Relaxed crystal structures

Cs2AgMnCl6 (I4/mmm), relaxed in r2SCAN+U:
{"group": "I4/mmm", "cell": {"a": 7.274, "c": 10.22}, "sites": [["Cs", "4d", 0, 0.5, 0.25], ["Mn", "2a", 0, 0, 0], ["Ag", "2b", 0, 0, 0.5], ["Cl", "8h", 0.2369, 0.2369, 0], ["Cl", "4e", 0, 0, 0.2484]]}

CsTlMnCl6 (F-43m), relaxed in r2SCAN+U:
{"group": "F-43m", "cell": {"a": 10.285}, "sites": [["Cs", "4c", 0.25, 0.25, 0.25], ["Mn", "4a", 0, 0, 0], ["Tl", "4b", 0.5, 0.5, 0.5], ["Cl", "24f", 0.2452, 0, 0]]}

Cs2HgMnCl6 (Fm-3m), relaxed in r2SCAN+U:
{"group": "Fm-3m", "cell": {"a": 10.444}, "sites": [["Cs", "8c", 0.25, 0.25, 0.25], ["Mn", "4a", 0, 0, 0], ["Hg", "4b", 0.5, 0.5, 0.5], ["Cl", "24e", 0.2433, 0, 0]]}

PbMnCl6 (R-3), relaxed in r2SCAN+U:
{"group": "R-3", "cell": {"a": 6.343, "c": 17.407}, "sites": [["Pb", "3a", 0, 0, 0], ["Mn", "3b", 0, 0, 0.5], ["Cl", "18f", 0.3301, 0.3366, 0.0849]]}

Cs2MnPdCl6 (I4/mmm), relaxed in PBE+U:
{"group": "I4/mmm", "cell": {"a": 7.195, "c": 11.646}, "sites": [["Cs", "4d", 0, 0.5, 0.25], ["Mn", "2a", 0, 0, 0], ["Pd", "2b", 0, 0, 0.5], ["Cl", "8h", 0.2696, 0.2696, 0], ["Cl", "4e", 0, 0, 0.2023]]}

CsTlMnCl6 (F-43m), relaxed in PBE+U:
{"group": "F-43m", "cell": {"a": 10.43}, "sites": [["Cs", "4c", 0.25, 0.25, 0.25], ["Mn", "4a", 0, 0, 0], ["Tl", "4b", 0.5, 0.5, 0.5], ["Cl", "24f", 0.2453, 0, 0]]}

Cs2MnAuCl6 (I4/mmm), relaxed in r2SCAN+U:
{"group": "I4/mmm", "cell": {"a": 7.558, "c": 10.201}, "sites": [["Cs", "4d", 0, 0.5, 0.25], ["Mn", "2a", 0, 0, 0], ["Au", "2b", 0, 0, 0.5], ["Cl", "8h", 0.2176, 0.2176, 0], ["Cl", "4e", 0, 0, 0.2719]]}

KTlMnCl6 (R3), relaxed in r2SCAN+U:
{"group": "R3", "cell": {"a": 7.092, "c": 17.277}, "sites": [["K", "3a", 0, 0, 0.262], ["Tl", "3a", 0, 0, 0.0046], ["Mn", "3a", 0, 0, 0.5014], ["Cl", "9b", 0.2651, 0.3421, 0.0854], ["Cl", "9b", 0.7577, 0.6625, 0.9154]]}

Rb2HgMnCl6 (Fm-3m), relaxed in r2SCAN+U:
{"group": "Fm-3m", "cell": {"a": 10.346}, "sites": [["Rb", "8c", 0.25, 0.25, 0.25], ["Mn", "4a", 0, 0, 0], ["Hg", "4b", 0.5, 0.5, 0.5], ["Cl", "24e", 0.2434, 0, 0]]}

Ag2MnCl6 (P-31m), relaxed in r2SCAN+U:
{"group": "P-31m", "cell": {"a": 6.341, "c": 5.731}, "sites": [["Mn", "1a", 0, 0, 0], ["Ag", "2d", "1/3", "2/3", 0.5], ["Cl", "6k", 0.3178, 0, 0.239]]}

MnPdCl6 (R-3), relaxed in PBE+U:
{"group": "R-3", "cell": {"a": 6.224, "c": 16.646}, "sites": [["Pd", "3a", 0, 0, 0], ["Mn", "3b", 0, 0, 0.5], ["Cl", "18f", 0.3111, 0.3116, 0.0814]]}

Cs2TlMnCl6 (R-3m), relaxed in PBE+U:
{"group": "R-3m", "cell": {"a": 7.64, "c": 37.779}, "sites": [["Tl", "3a", 0, 0, 0], ["Tl", "3b", 0, 0, 0.5], ["Mn", "6c", 0, 0, 0.2509], ["Cs", "6c", 0, 0, 0.1257], ["Cs", "6c", 0, 0, 0.376], ["Cl", "18h", 0.3478, 0.1739, 0.0412], ["Cl", "18h", 0.5113, 0.4887, 0.1189]]}

Cs2TlMnCl6 (R-3m), relaxed in r2SCAN+U:
{"group": "R-3m", "cell": {"a": 7.529, "c": 37.099}, "sites": [["Tl", "3a", 0, 0, 0], ["Tl", "3b", 0, 0, 0.5], ["Mn", "6c", 0, 0, 0.2511], ["Cs", "6c", 0, 0, 0.126], ["Cs", "6c", 0, 0, 0.3758], ["Cl", "18h", 0.3506, 0.1753, 0.0418], ["Cl", "18h", 0.5117, 0.4883, 0.1194]]}
